Relaxed structures from a DFT study of Ag on Si's site in Si (Fd-3m)

They can include metastable forms and reference structures, such as a clean host or a free molecule. Learned potentials proposed many of the starting structures, and made any amorphous part.

A periodic cell (AgSi215, charge -1, net moment 2 μB), relaxed in HSE06:
216
Lattice="16.3327 0 0 0 0 16.3327 0 -16.3327 0" pbc="T T T"
Si 0.681 -15.652 0.681
Si 11.572 -15.656 0.682
Si 6.122 -15.649 0.682
Si 3.398 -12.923 0.677
Si 8.842 -12.931 0.682
Si 14.293 -12.931 0.68
Si 0.68 -10.202 0.668
Si 6.121 -10.204 0.678
Si 11.561 -10.21 0.683
Si 3.417 -7.479 0.68
Si 8.847 -7.486 0.682
Si 14.275 -7.492 0.682
Si 0.68 -4.77 0.667
Si 6.132 -4.762 0.682
Si 11.573 -4.767 0.678
Si 3.401 -2.041 0.68
Si 8.852 -2.041 0.682
Si 14.295 -2.048 0.677
Si 4.76 -14.285 2.04
Si 10.208 -14.292 2.04
Si 15.651 -14.293 2.044
Si 2.031 -11.568 2.04
Si 7.481 -11.567 2.041
Si 12.929 -11.57 2.041
Si 4.772 -8.837 2.047
Si 10.203 -8.849 2.046
Si 15.651 -8.846 2.035
Si 2.042 -6.125 2.034
Si 7.491 -6.122 2.046
Si 12.921 -6.134 2.048
Si 4.764 -3.402 2.04
Si 10.213 -3.404 2.041
Si 15.663 -3.404 2.039
Si 2.043 -0.678 2.044
Si 7.486 -0.679 2.04
Si 12.934 -0.686 2.04
Si 8.847 -15.652 3.402
Si 14.292 -15.657 3.404
Si 3.402 -15.647 3.404
Si 0.679 -12.932 3.405
Si 6.12 -12.926 3.403
Si 11.569 -12.931 3.402
Si 3.398 -10.202 3.395
Si 8.84 -10.209 3.406
Si 14.293 -10.207 3.4
Si 0.681 -7.486 3.397
Si 6.131 -7.483 3.41
Si 11.563 -7.488 3.41
Si 3.4 -4.765 3.4
Si 8.853 -4.763 3.406
Si 14.296 -4.769 3.395
Si 0.682 -2.04 3.405
Si 6.125 -2.04 3.401
Si 11.574 -2.045 3.403
Si 2.041 -14.287 4.766
Si 7.484 -14.289 4.762
Si 12.93 -14.293 4.762
Si 4.757 -11.563 4.761
Si 10.206 -11.57 4.763
Si 15.652 -11.568 4.765
Si 2.039 -8.845 4.763
Si 7.483 -8.846 4.769
Si 12.932 -8.848 4.765
Si 4.762 -6.123 4.765
Si 10.211 -6.125 4.769
Si 15.654 -6.126 4.763
Si 2.042 -3.403 4.765
Si 7.487 -3.401 4.762
Si 12.937 -3.408 4.761
Si 4.764 -0.678 4.762
Si 10.21 -0.682 4.762
Si 15.653 -0.684 4.766
Si 0.681 -15.652 6.12
Si 11.57 -15.654 6.125
Si 6.124 -15.65 6.125
Si 3.399 -12.922 6.128
Si 8.845 -12.929 6.125
Si 14.29 -12.932 6.124
Si 0.679 -10.206 6.128
Si 6.115 -10.205 6.128
Si 11.569 -10.21 6.124
Si 3.4 -7.484 6.128
Si 8.847 -7.486 6.119
Si 14.294 -7.487 6.128
Si 0.682 -4.766 6.128
Si 6.125 -4.761 6.123
Si 11.579 -4.767 6.128
Si 3.404 -2.039 6.123
Si 8.849 -2.042 6.125
Si 14.295 -2.05 6.128
Si 4.762 -14.286 7.484
Si 10.207 -14.292 7.485
Si 15.652 -14.297 7.48
Si 2.039 -11.562 7.495
Si 7.48 -11.567 7.484
Si 12.93 -11.57 7.486
Si 4.756 -8.845 7.495
Si 10.2 -8.848 7.477
Si 15.653 -8.846 7.494
Si 2.041 -6.125 7.494
Si 7.494 -6.123 7.476
Si 12.938 -6.127 7.495
Si 4.764 -3.401 7.485
Si 10.214 -3.404 7.484
Si 15.655 -3.409 7.495
Si 2.043 -0.674 7.48
Si 7.487 -0.68 7.485
Si 12.932 -0.685 7.484
Si 8.847 -15.652 8.848
Si 14.292 -15.657 8.845
Si 3.402 -15.647 8.845
Si 0.674 -12.936 8.84
Si 6.119 -12.925 8.848
Si 11.569 -12.931 8.847
Si 8.843 -10.208 8.843
Si 6.138 -7.481 8.834
Si 11.557 -7.49 8.835
Si 8.851 -4.763 8.843
Si 0.687 -2.034 8.84
Si 6.125 -2.04 8.847
Si 11.575 -2.047 8.848
Si 3.387 -10.193 8.869
Si 14.288 -10.21 8.851
Si 0.681 -7.486 8.861
Si 3.406 -4.761 8.85
Si 14.307 -4.779 8.869
Si 2.04 -14.287 10.207
Si 7.482 -14.288 10.205
Si 12.931 -14.296 10.205
Si 4.758 -11.563 10.212
Si 10.203 -11.57 10.204
Si 15.655 -11.576 10.204
Si 2.029 -8.832 10.247
Si 7.485 -8.845 10.205
Si 12.912 -8.845 10.195
Si 4.783 -6.126 10.194
Si 10.209 -6.126 10.205
Si 15.666 -6.138 10.247
Si 2.039 -3.395 10.203
Si 7.492 -3.401 10.204
Si 12.936 -3.408 10.212
Si 4.763 -0.675 10.205
Si 10.212 -0.683 10.205
Si 15.655 -0.684 10.207
Si 0.681 -15.652 11.569
Si 11.571 -15.657 11.568
Si 6.123 -15.647 11.568
Si 3.393 -12.92 11.574
Si 8.844 -12.931 11.567
Si 14.286 -12.933 11.567
Si 0.639 -10.199 11.587
Si 6.122 -10.201 11.572
Si 11.563 -10.214 11.565
Si 8.847 -7.486 11.567
Si 14.278 -7.522 11.572
Si 3.418 -7.448 11.57
Si 0.724 -4.771 11.586
Si 6.131 -4.757 11.565
Si 11.572 -4.77 11.571
Si 14.302 -2.051 11.574
Si 3.409 -2.039 11.567
Si 8.85 -2.04 11.567
Si 4.759 -14.286 12.929
Si 10.195 -14.306 12.926
Si 15.651 -14.291 12.929
Si 2.027 -11.554 12.929
Si 7.484 -11.568 12.928
Si 12.882 -11.615 12.929
Si 15.542 -8.926 12.947
Si 4.76 -8.834 12.925
Si 10.206 -8.849 12.928
Si 7.488 -6.122 12.928
Si 12.934 -6.137 12.926
Si 2.153 -6.045 12.944
Si 4.812 -3.356 12.929
Si 10.21 -3.403 12.928
Si 15.668 -3.418 12.929
Si 2.043 -0.681 12.929
Si 7.499 -0.665 12.926
Si 12.935 -0.685 12.929
Ag 0.681 -7.484 14.199
Si 3.402 -15.65 14.291
Si 8.847 -15.652 14.292
Si 14.292 -15.654 14.291
Si 11.539 -12.96 14.292
Si 0.677 -12.926 14.291
Si 6.127 -12.932 14.29
Si 14.223 -10.269 14.277
Si 3.403 -10.201 14.287
Si 8.845 -10.209 14.291
Si 6.126 -7.482 14.291
Si 11.568 -7.49 14.291
Si 8.849 -4.763 14.291
Si 14.291 -4.77 14.288
Si 3.47 -4.703 14.276
Si 0.685 -2.045 14.291
Si 6.155 -2.011 14.292
Si 11.567 -2.039 14.29
Si 4.765 -11.568 15.645
Si 15.64 -11.566 15.645
Si 12.922 -8.861 15.649
Si 4.772 -6.11 15.648
Si 2.054 -3.406 15.644
Si 12.928 -3.403 15.645
Si 2.039 -14.289 15.651
Si 7.485 -14.293 15.651
Si 12.928 -14.294 15.652
Si 10.202 -11.574 15.653
Si 2.086 -8.865 15.688
Si 7.486 -8.845 15.651
Si 10.208 -6.127 15.651
Si 15.606 -6.109 15.688
Si 7.492 -3.397 15.653
Si 4.765 -0.677 15.652
Si 10.208 -0.679 15.652
Si 15.655 -0.683 15.651

The perfect supercell (Si216), relaxed in HSE06:
216
Lattice="16.3327 0 0 0 0 16.3327 0 -16.3327 0" pbc="T T T"
Si 0.681 -15.652 0.681
Si 6.125 -15.652 0.681
Si 11.569 -15.652 0.681
Si 3.403 -12.93 0.681
Si 8.847 -12.93 0.681
Si 14.291 -12.93 0.681
Si 0.681 -10.208 0.681
Si 6.125 -10.208 0.681
Si 11.569 -10.208 0.681
Si 3.403 -7.486 0.681
Si 8.847 -7.486 0.681
Si 14.291 -7.486 0.681
Si 0.681 -4.764 0.681
Si 6.125 -4.764 0.681
Si 11.569 -4.764 0.681
Si 3.403 -2.042 0.681
Si 8.847 -2.042 0.681
Si 14.291 -2.042 0.681
Si 4.764 -14.291 2.042
Si 10.208 -14.291 2.042
Si 15.652 -14.291 2.042
Si 2.042 -11.569 2.042
Si 7.486 -11.569 2.042
Si 12.93 -11.569 2.042
Si 4.764 -8.847 2.042
Si 10.208 -8.847 2.042
Si 15.652 -8.847 2.042
Si 2.042 -6.125 2.042
Si 7.486 -6.125 2.042
Si 12.93 -6.125 2.042
Si 4.764 -3.403 2.042
Si 10.208 -3.403 2.042
Si 15.652 -3.403 2.042
Si 2.042 -0.681 2.042
Si 7.486 -0.681 2.042
Si 12.93 -0.681 2.042
Si 3.403 -15.652 3.403
Si 8.847 -15.652 3.403
Si 14.291 -15.652 3.403
Si 0.681 -12.93 3.403
Si 6.125 -12.93 3.403
Si 11.569 -12.93 3.403
Si 3.403 -10.208 3.403
Si 8.847 -10.208 3.403
Si 14.291 -10.208 3.403
Si 0.681 -7.486 3.403
Si 6.125 -7.486 3.403
Si 11.569 -7.486 3.403
Si 3.403 -4.764 3.403
Si 8.847 -4.764 3.403
Si 14.291 -4.764 3.403
Si 0.681 -2.042 3.403
Si 6.125 -2.042 3.403
Si 11.569 -2.042 3.403
Si 2.042 -14.291 4.764
Si 7.486 -14.291 4.764
Si 12.93 -14.291 4.764
Si 4.764 -11.569 4.764
Si 10.208 -11.569 4.764
Si 15.652 -11.569 4.764
Si 2.042 -8.847 4.764
Si 7.486 -8.847 4.764
Si 12.93 -8.847 4.764
Si 4.764 -6.125 4.764
Si 10.208 -6.125 4.764
Si 15.652 -6.125 4.764
Si 2.042 -3.403 4.764
Si 7.486 -3.403 4.764
Si 12.93 -3.403 4.764
Si 4.764 -0.681 4.764
Si 10.208 -0.681 4.764
Si 15.652 -0.681 4.764
Si 0.681 -15.652 6.125
Si 6.125 -15.652 6.125
Si 11.569 -15.652 6.125
Si 3.403 -12.93 6.125
Si 8.847 -12.93 6.125
Si 14.291 -12.93 6.125
Si 0.681 -10.208 6.125
Si 6.125 -10.208 6.125
Si 11.569 -10.208 6.125
Si 3.403 -7.486 6.125
Si 8.847 -7.486 6.125
Si 14.291 -7.486 6.125
Si 0.681 -4.764 6.125
Si 6.125 -4.764 6.125
Si 11.569 -4.764 6.125
Si 3.403 -2.042 6.125
Si 8.847 -2.042 6.125
Si 14.291 -2.042 6.125
Si 4.764 -14.291 7.486
Si 10.208 -14.291 7.486
Si 15.652 -14.291 7.486
Si 2.042 -11.569 7.486
Si 7.486 -11.569 7.486
Si 12.93 -11.569 7.486
Si 4.764 -8.847 7.486
Si 10.208 -8.847 7.486
Si 15.652 -8.847 7.486
Si 2.042 -6.125 7.486
Si 7.486 -6.125 7.486
Si 12.93 -6.125 7.486
Si 4.764 -3.403 7.486
Si 10.208 -3.403 7.486
Si 15.652 -3.403 7.486
Si 2.042 -0.681 7.486
Si 7.486 -0.681 7.486
Si 12.93 -0.681 7.486
Si 3.403 -15.652 8.847
Si 8.847 -15.652 8.847
Si 14.291 -15.652 8.847
Si 0.681 -12.93 8.847
Si 6.125 -12.93 8.847
Si 11.569 -12.93 8.847
Si 3.403 -10.208 8.847
Si 8.847 -10.208 8.847
Si 14.291 -10.208 8.847
Si 0.681 -7.486 8.847
Si 6.125 -7.486 8.847
Si 11.569 -7.486 8.847
Si 3.403 -4.764 8.847
Si 8.847 -4.764 8.847
Si 14.291 -4.764 8.847
Si 0.681 -2.042 8.847
Si 6.125 -2.042 8.847
Si 11.569 -2.042 8.847
Si 2.042 -14.291 10.208
Si 7.486 -14.291 10.208
Si 12.93 -14.291 10.208
Si 4.764 -11.569 10.208
Si 10.208 -11.569 10.208
Si 15.652 -11.569 10.208
Si 2.042 -8.847 10.208
Si 7.486 -8.847 10.208
Si 12.93 -8.847 10.208
Si 4.764 -6.125 10.208
Si 10.208 -6.125 10.208
Si 15.652 -6.125 10.208
Si 2.042 -3.403 10.208
Si 7.486 -3.403 10.208
Si 12.93 -3.403 10.208
Si 4.764 -0.681 10.208
Si 10.208 -0.681 10.208
Si 15.652 -0.681 10.208
Si 0.681 -15.652 11.569
Si 6.125 -15.652 11.569
Si 11.569 -15.652 11.569
Si 3.403 -12.93 11.569
Si 8.847 -12.93 11.569
Si 14.291 -12.93 11.569
Si 0.681 -10.208 11.569
Si 6.125 -10.208 11.569
Si 11.569 -10.208 11.569
Si 3.403 -7.486 11.569
Si 8.847 -7.486 11.569
Si 14.291 -7.486 11.569
Si 0.681 -4.764 11.569
Si 6.125 -4.764 11.569
Si 11.569 -4.764 11.569
Si 3.403 -2.042 11.569
Si 8.847 -2.042 11.569
Si 14.291 -2.042 11.569
Si 4.764 -14.291 12.93
Si 10.208 -14.291 12.93
Si 15.652 -14.291 12.93
Si 2.042 -11.569 12.93
Si 7.486 -11.569 12.93
Si 12.93 -11.569 12.93
Si 4.764 -8.847 12.93
Si 10.208 -8.847 12.93
Si 15.652 -8.847 12.93
Si 2.042 -6.125 12.93
Si 7.486 -6.125 12.93
Si 12.93 -6.125 12.93
Si 4.764 -3.403 12.93
Si 10.208 -3.403 12.93
Si 15.652 -3.403 12.93
Si 2.042 -0.681 12.93
Si 7.486 -0.681 12.93
Si 12.93 -0.681 12.93
Si 3.403 -15.652 14.291
Si 8.847 -15.652 14.291
Si 14.291 -15.652 14.291
Si 0.681 -12.93 14.291
Si 6.125 -12.93 14.291
Si 11.569 -12.93 14.291
Si 3.403 -10.208 14.291
Si 8.847 -10.208 14.291
Si 14.291 -10.208 14.291
Si 0.681 -7.486 14.291
Si 6.125 -7.486 14.291
Si 11.569 -7.486 14.291
Si 3.403 -4.764 14.291
Si 8.847 -4.764 14.291
Si 14.291 -4.764 14.291
Si 0.681 -2.042 14.291
Si 6.125 -2.042 14.291
Si 11.569 -2.042 14.291
Si 2.042 -14.291 15.652
Si 7.486 -14.291 15.652
Si 12.93 -14.291 15.652
Si 4.764 -11.569 15.652
Si 10.208 -11.569 15.652
Si 15.652 -11.569 15.652
Si 2.042 -8.847 15.652
Si 7.486 -8.847 15.652
Si 12.93 -8.847 15.652
Si 4.764 -6.125 15.652
Si 10.208 -6.125 15.652
Si 15.652 -6.125 15.652
Si 2.042 -3.403 15.652
Si 7.486 -3.403 15.652
Si 12.93 -3.403 15.652
Si 4.764 -0.681 15.652
Si 10.208 -0.681 15.652
Si 15.652 -0.681 15.652

A periodic cell (AgSi215, charge +1, net moment 2 μB), relaxed in HSE06:
216
Lattice="16.3327 0 0 0 0 16.3327 0 -16.3327 0" pbc="T T T"
Si 11.504 -15.587 0.541
Si 14.344 -2.095 0.622
Si 6.124 -15.651 0.678
Si 0.701 -15.639 0.687
Si 3.408 -12.925 0.68
Si 8.847 -12.93 0.669
Si 14.293 -12.921 0.679
Si 0.683 -10.205 0.68
Si 6.124 -10.207 0.678
Si 11.568 -10.207 0.678
Si 3.397 -7.48 0.68
Si 8.843 -7.491 0.68
Si 14.289 -7.491 0.682
Si 0.673 -4.756 0.68
Si 6.122 -4.766 0.68
Si 11.557 -4.784 0.687
Si 3.408 -2.039 0.683
Si 8.838 -2.043 0.679
Si 4.767 -14.289 2.04
Si 10.215 -14.298 2.042
Si 15.689 -14.255 2.032
Si 2.057 -11.554 2.038
Si 7.487 -11.57 2.04
Si 12.933 -11.563 2.038
Si 4.761 -8.844 2.041
Si 10.206 -8.85 2.04
Si 15.654 -8.847 2.042
Si 7.471 -6.14 2.038
Si 12.927 -6.135 2.044
Si 4.764 -3.405 2.042
Si 10.172 -3.439 2.032
Si 2.052 -0.677 2.044
Si 7.48 -0.684 2.038
Si 2.036 -6.119 2.051
Si 15.643 -3.393 2.085
Ag 12.877 -0.627 2.097
Si 8.851 -15.663 3.392
Si 3.41 -15.649 3.405
Si 0.708 -12.905 3.409
Si 6.13 -12.933 3.4
Si 11.58 -12.934 3.392
Si 3.412 -10.203 3.406
Si 8.85 -10.213 3.401
Si 14.293 -10.206 3.403
Si 0.682 -7.49 3.406
Si 6.12 -7.494 3.406
Si 11.566 -7.493 3.405
Si 3.407 -4.765 3.405
Si 8.822 -4.791 3.409
Si 14.284 -4.783 3.414
Si 0.7 -2.034 3.414
Si 6.123 -2.043 3.403
Si 14.428 -15.583 3.471
Si 11.5 -2.178 3.471
Si 2.049 -14.289 4.765
Si 7.493 -14.296 4.759
Si 12.931 -14.295 4.76
Si 4.77 -11.57 4.762
Si 10.213 -11.576 4.759
Si 15.656 -11.565 4.763
Si 7.487 -8.853 4.762
Si 2.046 -8.848 4.766
Si 12.931 -8.849 4.765
Si 4.765 -6.129 4.766
Si 10.206 -6.132 4.765
Si 15.658 -6.133 4.771
Si 2.05 -3.408 4.771
Si 7.482 -3.406 4.763
Si 12.939 -3.438 4.8
Si 4.767 -0.682 4.765
Si 10.212 -0.681 4.76
Si 15.688 -0.69 4.8
Si 6.13 -15.654 6.122
Si 11.579 -15.662 6.121
Si 0.708 -15.645 6.149
Si 3.41 -12.928 6.126
Si 8.852 -12.935 6.12
Si 14.302 -12.928 6.127
Si 0.684 -10.206 6.128
Si 6.127 -10.21 6.125
Si 11.571 -10.213 6.122
Si 3.403 -7.486 6.128
Si 8.845 -7.493 6.126
Si 14.291 -7.491 6.128
Si 0.682 -4.765 6.128
Si 6.123 -4.767 6.128
Si 11.562 -4.791 6.149
Si 8.845 -2.052 6.127
Si 3.408 -2.041 6.128
Si 14.292 -2.043 6.133
Si 4.77 -14.292 7.484
Si 10.212 -14.295 7.479
Si 15.656 -14.291 7.489
Si 2.045 -11.569 7.485
Si 7.489 -11.572 7.482
Si 12.931 -11.568 7.486
Si 10.209 -8.853 7.484
Si 4.765 -8.848 7.486
Si 15.655 -8.846 7.489
Si 2.042 -6.125 7.49
Si 7.486 -6.128 7.485
Si 12.934 -6.14 7.5
Si 4.764 -3.405 7.489
Si 10.208 -3.406 7.489
Si 15.655 -3.405 7.49
Si 2.057 -0.684 7.5
Si 7.485 -0.681 7.486
Si 12.933 -0.683 7.491
Si 8.849 -15.654 8.841
Si 14.293 -15.651 8.848
Si 0.684 -12.926 8.848
Si 6.127 -12.929 8.844
Si 11.571 -12.932 8.841
Si 3.404 -10.207 8.848
Si 8.846 -10.21 8.844
Si 14.294 -10.205 8.848
Si 6.124 -7.487 8.848
Si 8.843 -4.767 8.848
Si 14.291 -4.766 8.849
Si 0.683 -2.041 8.849
Si 6.123 -2.044 8.848
Si 11.568 -2.043 8.848
Si 3.412 -15.649 8.851
Si 0.68 -7.484 8.851
Si 11.566 -7.495 8.851
Si 3.401 -4.763 8.851
Si 2.046 -14.288 10.206
Si 7.487 -14.292 10.202
Si 12.931 -14.289 10.205
Si 4.765 -11.568 10.206
Si 10.209 -11.57 10.202
Si 15.655 -11.565 10.207
Si 2.042 -8.845 10.209
Si 7.485 -8.848 10.206
Si 12.93 -8.844 10.21
Si 4.762 -6.125 10.209
Si 10.205 -6.129 10.206
Si 15.651 -6.122 10.213
Si 2.039 -3.401 10.213
Si 7.482 -3.405 10.207
Si 12.929 -3.405 10.207
Si 4.761 -0.681 10.21
Si 10.206 -0.682 10.205
Si 15.654 -0.679 10.207
Si 0.682 -15.649 11.564
Si 6.12 -15.649 11.56
Si 11.566 -15.649 11.561
Si 3.403 -12.926 11.568
Si 8.846 -12.928 11.562
Si 14.291 -12.925 11.563
Si 0.681 -10.203 11.571
Si 6.124 -10.207 11.568
Si 11.566 -10.203 11.56
Si 3.401 -7.484 11.571
Si 8.843 -7.486 11.568
Si 14.291 -7.48 11.574
Si 0.678 -4.761 11.575
Si 6.12 -4.763 11.571
Si 11.566 -4.765 11.564
Si 3.397 -2.041 11.574
Si 8.842 -2.042 11.563
Si 14.289 -2.039 11.563
Si 4.765 -14.288 12.926
Si 10.207 -14.289 12.922
Si 15.658 -14.282 12.92
Si 2.042 -11.564 12.929
Si 7.486 -11.569 12.926
Si 12.934 -11.554 12.914
Si 4.762 -8.845 12.929
Si 10.205 -8.848 12.926
Si 15.651 -8.841 12.933
Si 2.038 -6.121 12.933
Si 7.481 -6.125 12.929
Si 12.92 -6.12 12.934
Si 4.758 -3.401 12.933
Si 10.2 -3.409 12.92
Si 15.643 -3.393 12.935
Si 2.037 -0.67 12.934
Si 7.471 -0.684 12.914
Si 12.927 -0.678 12.919
Si 3.407 -15.649 14.289
Si 8.822 -15.645 14.263
Si 14.285 -15.639 14.269
Si 0.682 -12.926 14.289
Si 6.124 -12.926 14.288
Si 11.562 -12.905 14.263
Si 3.401 -10.203 14.291
Si 8.843 -10.207 14.288
Si 14.291 -10.205 14.289
Si 0.678 -7.479 14.294
Si 6.12 -7.484 14.291
Si 11.566 -7.49 14.289
Si 3.396 -4.761 14.294
Si 8.843 -4.765 14.289
Si 14.291 -4.757 14.296
Si 0.674 -2.041 14.297
Si 6.122 -2.042 14.289
Si 11.557 -2.036 14.269
Si 2.05 -14.283 15.646
Si 7.483 -14.292 15.648
Si 12.941 -14.255 15.615
Si 4.764 -11.565 15.649
Si 10.209 -11.566 15.648
Si 15.655 -11.564 15.649
Si 7.482 -8.847 15.649
Si 12.929 -8.847 15.65
Si 10.2 -6.133 15.646
Si 7.481 -3.406 15.649
Si 4.764 -0.679 15.65
Si 10.172 -0.691 15.615
Si 2.039 -8.841 15.653
Si 4.758 -6.122 15.653
Si 15.643 -6.119 15.661
Si 2.036 -3.393 15.661
Si 12.885 -3.396 15.658
Si 15.645 -0.635 15.658

A periodic cell (AgSi215, net moment 1 μB), relaxed in HSE06:
216
Lattice="16.3327 0 0 0 0 16.3327 0 -16.3327 0" pbc="T T T"
Si 11.507 -15.589 0.619
Si 14.376 -2.129 0.592
Si 0.682 -15.652 0.684
Si 6.124 -15.652 0.681
Si 3.403 -12.929 0.681
Si 8.835 -12.918 0.681
Si 14.289 -12.929 0.682
Si 0.681 -10.207 0.68
Si 6.121 -10.205 0.679
Si 11.568 -10.207 0.681
Si 3.407 -7.49 0.679
Si 8.846 -7.487 0.68
Si 14.291 -7.488 0.68
Si 0.695 -4.778 0.68
Si 6.124 -4.764 0.68
Si 11.569 -4.766 0.684
Si 3.404 -2.042 0.681
Si 8.846 -2.04 0.682
Si 4.764 -14.29 2.042
Si 10.196 -14.279 2.043
Si 15.663 -14.278 2.042
Si 2.05 -11.561 2.041
Si 7.478 -11.561 2.043
Si 12.93 -11.567 2.042
Si 4.764 -8.847 2.042
Si 10.207 -8.847 2.042
Si 15.653 -8.847 2.042
Si 2.051 -6.134 2.044
Si 7.478 -6.133 2.04
Si 12.93 -6.128 2.042
Si 4.764 -3.403 2.042
Si 10.195 -3.414 2.041
Si 15.668 -3.419 2.048
Si 2.044 -0.68 2.042
Si 7.484 -0.68 2.042
Ag 12.936 -0.685 2.038
Si 3.403 -15.651 3.403
Si 8.846 -15.654 3.401
Si 0.692 -12.918 3.403
Si 6.124 -12.929 3.403
Si 11.571 -12.929 3.401
Si 3.406 -10.204 3.404
Si 8.846 -10.207 3.403
Si 14.291 -10.207 3.403
Si 0.681 -7.487 3.403
Si 6.121 -7.489 3.404
Si 11.568 -7.487 3.403
Si 3.403 -4.764 3.403
Si 8.835 -4.775 3.403
Si 14.288 -4.766 3.402
Si 0.682 -2.038 3.402
Si 6.124 -2.042 3.403
Si 14.352 -15.588 3.467
Si 11.506 -2.103 3.466
Si 2.041 -14.291 4.764
Si 7.486 -14.292 4.763
Si 12.929 -14.277 4.778
Si 4.764 -11.569 4.765
Si 10.208 -11.569 4.763
Si 15.651 -11.569 4.764
Si 2.042 -8.847 4.765
Si 7.485 -8.847 4.765
Si 12.93 -8.847 4.765
Si 4.763 -6.125 4.765
Si 10.208 -6.124 4.764
Si 15.651 -6.125 4.763
Si 2.041 -3.402 4.763
Si 7.486 -3.402 4.764
Si 12.931 -3.414 4.777
Si 4.764 -0.68 4.765
Si 10.195 -0.68 4.777
Si 15.663 -0.68 4.777
Si 0.692 -15.652 6.137
Si 6.124 -15.652 6.125
Si 11.571 -15.654 6.126
Si 3.402 -12.93 6.125
Si 8.848 -12.931 6.124
Si 14.291 -12.917 6.138
Si 0.681 -10.208 6.125
Si 6.125 -10.208 6.125
Si 11.568 -10.207 6.125
Si 3.402 -7.485 6.125
Si 8.846 -7.486 6.125
Si 14.291 -7.486 6.126
Si 0.679 -4.763 6.124
Si 6.125 -4.764 6.125
Si 11.568 -4.775 6.137
Si 3.403 -2.042 6.125
Si 8.835 -2.041 6.137
Si 14.289 -2.04 6.126
Si 4.764 -14.29 7.486
Si 10.208 -14.292 7.486
Si 15.651 -14.291 7.486
Si 2.041 -11.569 7.486
Si 7.486 -11.57 7.485
Si 12.928 -11.56 7.495
Si 4.764 -8.847 7.486
Si 10.207 -8.847 7.486
Si 15.653 -8.847 7.486
Si 2.041 -6.124 7.485
Si 7.486 -6.124 7.485
Si 12.931 -6.133 7.494
Si 4.763 -3.403 7.486
Si 10.208 -3.402 7.486
Si 15.651 -3.402 7.486
Si 2.05 -0.681 7.494
Si 7.477 -0.679 7.494
Si 12.93 -0.68 7.488
Si 8.846 -15.652 8.848
Si 14.291 -15.652 8.848
Si 0.681 -12.93 8.847
Si 6.125 -12.929 8.847
Si 11.568 -12.929 8.848
Si 3.402 -10.208 8.847
Si 8.846 -10.208 8.847
Si 0.681 -7.485 8.847
Si 6.125 -7.486 8.847
Si 3.402 -4.764 8.846
Si 8.846 -4.764 8.847
Si 14.291 -4.764 8.847
Si 0.681 -2.042 8.847
Si 11.568 -2.042 8.848
Si 3.406 -15.651 8.851
Si 14.292 -10.204 8.851
Si 11.567 -7.489 8.851
Si 6.121 -2.043 8.85
Si 2.042 -14.29 10.208
Si 7.485 -14.29 10.208
Si 12.93 -14.29 10.208
Si 4.764 -11.569 10.208
Si 10.207 -11.569 10.208
Si 15.653 -11.569 10.208
Si 2.041 -8.847 10.208
Si 7.486 -8.847 10.208
Si 12.93 -8.847 10.208
Si 4.763 -6.125 10.208
Si 10.207 -6.125 10.208
Si 15.653 -6.125 10.208
Si 2.042 -3.403 10.208
Si 7.485 -3.403 10.208
Si 12.93 -3.403 10.208
Si 4.764 -0.68 10.208
Si 10.207 -0.68 10.208
Si 15.653 -0.68 10.208
Si 0.681 -15.651 11.568
Si 6.121 -15.651 11.566
Si 11.568 -15.651 11.568
Si 3.402 -12.929 11.569
Si 8.846 -12.93 11.569
Si 14.291 -12.929 11.568
Si 0.681 -10.208 11.569
Si 6.125 -10.208 11.569
Si 11.567 -10.204 11.565
Si 3.402 -7.486 11.569
Si 8.846 -7.486 11.569
Si 14.293 -7.491 11.564
Si 0.681 -4.764 11.569
Si 6.125 -4.764 11.569
Si 11.568 -4.764 11.568
Si 3.407 -2.043 11.564
Si 8.846 -2.042 11.568
Si 14.291 -2.042 11.567
Si 4.764 -14.29 12.93
Si 10.208 -14.291 12.93
Si 15.652 -14.291 12.93
Si 2.041 -11.57 12.931
Si 7.486 -11.569 12.931
Si 12.931 -11.561 12.922
Si 4.763 -8.847 12.93
Si 10.207 -8.847 12.93
Si 15.653 -8.847 12.93
Si 2.041 -6.124 12.931
Si 7.486 -6.124 12.931
Si 12.928 -6.135 12.92
Si 4.764 -3.403 12.93
Si 10.208 -3.402 12.93
Si 15.651 -3.402 12.929
Si 2.051 -0.678 12.92
Si 7.478 -0.682 12.922
Si 12.93 -0.68 12.927
Si 3.403 -15.652 14.291
Si 8.835 -15.652 14.28
Si 14.288 -15.652 14.289
Si 0.679 -12.931 14.292
Si 6.125 -12.93 14.291
Si 11.568 -12.918 14.28
Si 3.402 -10.208 14.291
Si 8.846 -10.208 14.291
Si 14.291 -10.207 14.291
Si 0.681 -7.486 14.291
Si 6.125 -7.485 14.291
Si 11.568 -7.487 14.291
Si 3.403 -4.764 14.291
Si 8.847 -4.763 14.292
Si 14.292 -4.779 14.276
Si 0.695 -2.042 14.277
Si 6.124 -2.042 14.291
Si 11.569 -2.039 14.289
Si 12.931 -14.278 15.64
Si 12.923 -3.421 15.634
Si 10.195 -0.681 15.641
Si 15.669 -0.674 15.635
Si 2.041 -14.291 15.653
Si 7.486 -14.291 15.653
Si 4.763 -11.569 15.652
Si 10.208 -11.569 15.653
Si 15.651 -11.569 15.653
Si 2.042 -8.847 15.652
Si 7.485 -8.847 15.652
Si 12.93 -8.847 15.651
Si 4.764 -6.125 15.652
Si 10.208 -6.125 15.653
Si 15.651 -6.125 15.653
Si 2.042 -3.402 15.653
Si 7.486 -3.402 15.653
Si 4.764 -0.68 15.652
